Relaxed structures from a DFT study of CH3C(CH2)CH3 adsorbed on N/Ti-terminated TiN(100)

They can include metastable forms and reference structures, such as a clean host or a free molecule. Learned potentials proposed many of the starting structures, and made any amorphous part.

A slab (C4H8N48Ti48), relaxed in rev-vdW-DF2 with the first 48 atoms held:
108
Lattice="10.7848 0 0 -4.148 9.9552 0 0 0 25" pbc="T T F"
N 0.01 0 6
Ti 2.084 0.415 6
N 4.158 0.83 6
Ti 6.232 1.244 6
N 8.306 1.659 6
Ti -0.405 2.074 6
N 1.669 2.489 6
Ti 3.743 2.904 6
N 5.817 3.318 6
Ti 7.891 3.733 6
N -0.82 4.148 6
Ti 1.254 4.563 6
N 3.328 4.978 6
Ti 5.402 5.392 6
N 7.476 5.807 6
Ti -1.234 6.222 6
N 0.84 6.637 6
Ti 2.914 7.052 6
N 4.988 7.466 6
Ti 7.062 7.881 6
N -1.649 8.296 6
Ti 0.425 8.711 6
N 2.499 9.126 6
Ti 4.573 9.54 6
Ti 0.01 0 8.115
N 2.084 0.415 8.115
Ti 4.158 0.83 8.115
N 6.232 1.244 8.115
Ti 8.306 1.659 8.115
N -0.405 2.074 8.115
Ti 1.669 2.489 8.115
N 3.743 2.904 8.115
Ti 5.817 3.318 8.115
N 7.891 3.733 8.115
Ti -0.82 4.148 8.115
N 1.254 4.563 8.115
Ti 3.328 4.978 8.115
N 5.402 5.392 8.115
Ti 7.476 5.807 8.115
N -1.234 6.222 8.115
Ti 0.84 6.637 8.115
N 2.914 7.052 8.115
Ti 4.988 7.466 8.115
N 7.062 7.881 8.115
Ti -1.649 8.296 8.115
N 0.425 8.711 8.115
Ti 2.499 9.126 8.115
N 4.573 9.54 8.115
N 0.011 0 10.242
Ti 2.082 0.409 10.222
N 4.158 0.828 10.243
Ti 6.233 1.248 10.221
N 8.306 1.659 10.242
Ti -0.406 2.072 10.223
N 1.669 2.491 10.244
Ti 3.744 2.909 10.22
N 5.817 3.319 10.241
Ti 7.89 3.731 10.223
N -0.819 4.148 10.24
Ti 1.253 4.578 10.23
N 3.326 4.978 10.242
Ti 5.398 5.389 10.217
N 7.478 5.808 10.24
Ti -1.218 6.229 10.234
N 0.84 6.637 10.248
Ti 2.897 7.045 10.232
N 4.985 7.466 10.243
Ti 7.067 7.885 10.221
N -1.648 8.296 10.239
Ti 0.422 8.695 10.23
N 2.498 9.125 10.243
Ti 4.577 9.543 10.22
Ti 0.009 0 12.237
Ti 4.159 0.833 12.233
Ti 8.305 1.659 12.236
Ti 1.671 2.487 12.234
Ti 5.817 3.318 12.236
Ti -0.821 4.143 12.235
Ti 3.332 4.976 12.234
Ti 7.472 5.806 12.227
Ti 4.988 7.467 12.233
Ti -1.652 8.301 12.236
Ti 2.502 9.128 12.232
Ti 0.831 6.635 12.302
N 2.084 0.417 12.391
N 6.232 1.244 12.389
N -0.405 2.073 12.391
N 3.743 2.903 12.389
N 7.89 3.733 12.391
N 1.254 4.555 12.386
N 5.402 5.392 12.388
N -1.245 6.219 12.367
N 2.928 7.055 12.375
N 7.059 7.88 12.39
N 0.423 8.718 12.386
N 4.572 9.54 12.388
H -1.453 4.887 14.799
H -1.955 7.368 14.791
H 2.007 5.933 14.994
C 1.264 6.731 15.022
H 1.635 7.757 14.993
H 0.215 4.314 15.166
C -0.043 6.465 15.231
H -0.645 8.547 15.169
C -0.55 5.064 15.413
C -1.057 7.557 15.411
H -0.863 4.906 16.46
H -1.414 7.577 16.455

A slab (C4H8N48Ti48), relaxed in rev-vdW-DF2 with the first 48 atoms held:
108
Lattice="10.7848 0 0 -4.148 9.9552 0 0 0 25" pbc="T T F"
N 0.01 0 6
Ti 2.084 0.415 6
N 4.158 0.83 6
Ti 6.232 1.244 6
N 8.306 1.659 6
Ti -0.405 2.074 6
N 1.669 2.489 6
Ti 3.743 2.904 6
N 5.817 3.318 6
Ti 7.891 3.733 6
N -0.82 4.148 6
Ti 1.254 4.563 6
N 3.328 4.978 6
Ti 5.402 5.392 6
N 7.476 5.807 6
Ti -1.234 6.222 6
N 0.84 6.637 6
Ti 2.914 7.052 6
N 4.988 7.466 6
Ti 7.062 7.881 6
N -1.649 8.296 6
Ti 0.425 8.711 6
N 2.499 9.126 6
Ti 4.573 9.54 6
Ti 0.01 0 8.115
N 2.084 0.415 8.115
Ti 4.158 0.83 8.115
N 6.232 1.244 8.115
Ti 8.306 1.659 8.115
N -0.405 2.074 8.115
Ti 1.669 2.489 8.115
N 3.743 2.904 8.115
Ti 5.817 3.318 8.115
N 7.891 3.733 8.115
Ti -0.82 4.148 8.115
N 1.254 4.563 8.115
Ti 3.328 4.978 8.115
N 5.402 5.392 8.115
Ti 7.476 5.807 8.115
N -1.234 6.222 8.115
Ti 0.84 6.637 8.115
N 2.914 7.052 8.115
Ti 4.988 7.466 8.115
N 7.062 7.881 8.115
Ti -1.649 8.296 8.115
N 0.425 8.711 8.115
Ti 2.499 9.126 8.115
N 4.573 9.54 8.115
N 0.012 -0.001 10.242
Ti 2.086 0.4 10.23
N 4.157 0.829 10.24
Ti 6.234 1.247 10.223
N 8.306 1.659 10.241
Ti -0.406 2.069 10.22
N 1.669 2.487 10.244
Ti 3.744 2.906 10.223
N 5.817 3.319 10.242
Ti 7.89 3.73 10.221
N -0.82 4.15 10.243
Ti 1.256 4.569 10.222
N 3.328 4.977 10.242
Ti 5.398 5.39 10.22
N 7.477 5.808 10.243
Ti -1.232 6.238 10.23
N 0.838 6.637 10.239
Ti 2.908 7.048 10.221
N 4.99 7.467 10.243
Ti 7.078 7.888 10.232
N -1.65 8.296 10.248
Ti 0.408 8.704 10.234
N 2.497 9.125 10.24
Ti 4.577 9.543 10.217
Ti 0.006 0.001 12.234
Ti 4.159 0.835 12.235
Ti 8.306 1.66 12.236
Ti 1.668 2.491 12.234
Ti 5.818 3.318 12.236
Ti -0.821 4.145 12.233
Ti 3.329 4.977 12.237
Ti 7.473 5.805 12.232
Ti 0.842 6.632 12.236
Ti 4.987 7.466 12.233
Ti 2.503 9.126 12.228
Ti -1.641 8.298 12.302
N 2.084 0.423 12.386
N 6.233 1.244 12.391
N -0.405 2.075 12.389
N 3.743 2.905 12.391
N 7.891 3.733 12.389
N 1.254 4.561 12.391
N 5.403 5.392 12.389
N -1.233 6.215 12.386
N 2.916 7.052 12.39
N 7.047 7.878 12.375
N 0.435 8.713 12.368
N 4.573 9.54 12.388
H 4.802 0.064 14.805
H 1.121 7.531 14.798
H -2.476 7.194 14.992
C -2.089 8.214 15.022
H -2.82 9.024 14.993
H 3.142 0.66 15.173
H -0.206 6.371 15.17
C -0.778 8.461 15.234
C 0.219 7.355 15.415
C -0.252 9.854 15.418
H 4.211 0.051 16.465
H 0.573 7.328 16.46

A slab (C4H8N48Ti48), relaxed in rev-vdW-DF2 with the first 48 atoms held:
108
Lattice="10.7848 0 0 -4.148 9.9552 0 0 0 25" pbc="T T F"
N 0.01 0 6
Ti 2.084 0.415 6
N 4.158 0.83 6
Ti 6.232 1.244 6
N 8.306 1.659 6
Ti -0.405 2.074 6
N 1.669 2.489 6
Ti 3.743 2.904 6
N 5.817 3.318 6
Ti 7.891 3.733 6
N -0.82 4.148 6
Ti 1.254 4.563 6
N 3.328 4.978 6
Ti 5.402 5.392 6
N 7.476 5.807 6
Ti -1.234 6.222 6
N 0.84 6.637 6
Ti 2.914 7.052 6
N 4.988 7.466 6
Ti 7.062 7.881 6
N -1.649 8.296 6
Ti 0.425 8.711 6
N 2.499 9.126 6
Ti 4.573 9.54 6
Ti 0.01 0 8.115
N 2.084 0.415 8.115
Ti 4.158 0.83 8.115
N 6.232 1.244 8.115
Ti 8.306 1.659 8.115
N -0.405 2.074 8.115
Ti 1.669 2.489 8.115
N 3.743 2.904 8.115
Ti 5.817 3.318 8.115
N 7.891 3.733 8.115
Ti -0.82 4.148 8.115
N 1.254 4.563 8.115
Ti 3.328 4.978 8.115
N 5.402 5.392 8.115
Ti 7.476 5.807 8.115
N -1.234 6.222 8.115
Ti 0.84 6.637 8.115
N 2.914 7.052 8.115
Ti 4.988 7.466 8.115
N 7.062 7.881 8.115
Ti -1.649 8.296 8.115
N 0.425 8.711 8.115
Ti 2.499 9.126 8.115
N 4.573 9.54 8.115
N 0.01 0.002 10.244
Ti 2.085 0.42 10.22
N 4.158 0.83 10.241
Ti 6.23 1.242 10.223
N 8.306 1.659 10.24
Ti -0.406 2.089 10.23
N 1.667 2.489 10.242
Ti 3.739 2.9 10.217
N 5.819 3.319 10.24
Ti 7.908 3.74 10.234
N -0.819 4.148 10.248
Ti 1.237 4.556 10.232
N 3.326 4.977 10.243
Ti 5.408 5.397 10.221
N 7.478 5.807 10.239
Ti -1.237 6.206 10.23
N 0.839 6.636 10.243
Ti 2.918 7.054 10.22
N 4.988 7.467 10.242
Ti 7.06 7.875 10.222
N -1.649 8.294 10.243
Ti 0.426 8.714 10.221
N 2.499 9.125 10.242
Ti 4.572 9.538 10.223
Ti 4.158 0.829 12.236
Ti 8.305 1.654 12.235
Ti 1.673 2.487 12.233
Ti 5.813 3.318 12.228
Ti 3.329 4.978 12.233
Ti 7.474 5.812 12.236
Ti 0.842 6.639 12.232
Ti 4.987 7.467 12.237
Ti -1.648 8.299 12.233
Ti 2.498 9.125 12.236
Ti -4.136 9.953 12.234
Ti -0.828 4.146 12.302
N 2.084 0.414 12.389
N 6.231 1.244 12.391
N -0.405 2.066 12.386
N 3.743 2.904 12.388
N 7.881 3.73 12.368
N 1.269 4.566 12.375
N 5.4 5.392 12.39
N -1.235 6.229 12.386
N 2.913 7.052 12.389
N 7.062 7.883 12.391
N 0.425 8.711 12.389
N 4.573 9.539 12.391
H 7.656 2.419 14.799
H 7.191 4.907 14.798
H 0.346 3.411 14.992
C -0.384 4.221 15.022
H 0.004 5.241 14.996
H 9.316 1.82 15.162
C 9.09 3.974 15.233
H -2.265 6.065 15.176
C 8.563 2.581 15.412
C 8.093 5.081 15.416
H 8.249 2.424 16.459
H 7.739 5.104 16.462

A slab (C4H8N48Ti48), relaxed in rev-vdW-DF2 with the first 48 atoms held:
108
Lattice="10.7848 0 0 -4.148 9.9552 0 0 0 25" pbc="T T F"
N 0.01 0 6
Ti 2.084 0.415 6
N 4.158 0.83 6
Ti 6.232 1.244 6
N 8.306 1.659 6
Ti -0.405 2.074 6
N 1.669 2.489 6
Ti 3.743 2.904 6
N 5.817 3.318 6
Ti 7.891 3.733 6
N -0.82 4.148 6
Ti 1.254 4.563 6
N 3.328 4.978 6
Ti 5.402 5.392 6
N 7.476 5.807 6
Ti -1.234 6.222 6
N 0.84 6.637 6
Ti 2.914 7.052 6
N 4.988 7.466 6
Ti 7.062 7.881 6
N -1.649 8.296 6
Ti 0.425 8.711 6
N 2.499 9.126 6
Ti 4.573 9.54 6
Ti 0.01 0 8.115
N 2.084 0.415 8.115
Ti 4.158 0.83 8.115
N 6.232 1.244 8.115
Ti 8.306 1.659 8.115
N -0.405 2.074 8.115
Ti 1.669 2.489 8.115
N 3.743 2.904 8.115
Ti 5.817 3.318 8.115
N 7.891 3.733 8.115
Ti -0.82 4.148 8.115
N 1.254 4.563 8.115
Ti 3.328 4.978 8.115
N 5.402 5.392 8.115
Ti 7.476 5.807 8.115
N -1.234 6.222 8.115
Ti 0.84 6.637 8.115
N 2.914 7.052 8.115
Ti 4.988 7.466 8.115
N 7.062 7.881 8.115
Ti -1.649 8.296 8.115
N 0.425 8.711 8.115
Ti 2.499 9.126 8.115
N 4.573 9.54 8.115
N 0.01 0 10.242
Ti 2.083 0.411 10.221
N 4.158 0.831 10.243
Ti 6.234 1.25 10.222
N 8.305 1.659 10.242
Ti -0.409 2.071 10.22
N 1.67 2.489 10.243
Ti 3.746 2.919 10.23
N 5.816 3.319 10.239
Ti 7.886 3.729 10.221
N -0.817 4.149 10.243
Ti 1.271 4.569 10.232
N 3.328 4.977 10.248
Ti 5.385 5.385 10.234
N 7.474 5.806 10.24
Ti -1.23 6.225 10.217
N 0.842 6.636 10.242
Ti 2.915 7.037 10.23
N 4.987 7.466 10.24
Ti 7.063 7.883 10.223
N -1.649 8.296 10.241
Ti 0.424 8.705 10.22
N 2.499 9.123 10.244
Ti 4.574 9.543 10.223
Ti 0.011 0 12.236
Ti 4.157 0.826 12.233
Ti 8.307 1.659 12.237
Ti 1.666 2.486 12.232
Ti 5.82 3.313 12.236
Ti -0.82 4.147 12.233
Ti 7.481 5.808 12.228
Ti 0.836 6.638 12.234
Ti 4.989 7.471 12.235
Ti -1.649 8.296 12.236
Ti 2.497 9.127 12.234
Ti 3.337 4.979 12.302
N 2.084 0.414 12.389
N 6.232 1.242 12.391
N -0.404 2.074 12.389
N 3.744 2.896 12.385
N 7.893 3.734 12.39
N 1.24 4.559 12.375
N 5.413 5.395 12.368
N -1.234 6.222 12.388
N 2.914 7.059 12.387
N 7.063 7.881 12.391
N 0.425 8.712 12.389
N 4.573 9.541 12.391
H 6.11 4.195 14.789
H 5.641 6.682 14.809
H 2.512 3.857 14.988
C 2.899 4.877 15.022
H 2.168 5.687 15
H 4.781 3.033 15.154
C 4.21 5.122 15.233
H 3.983 7.277 15.184
C 5.207 4.014 15.405
C 4.737 6.514 15.424
H 5.563 3.98 16.449
H 5.054 6.66 16.471
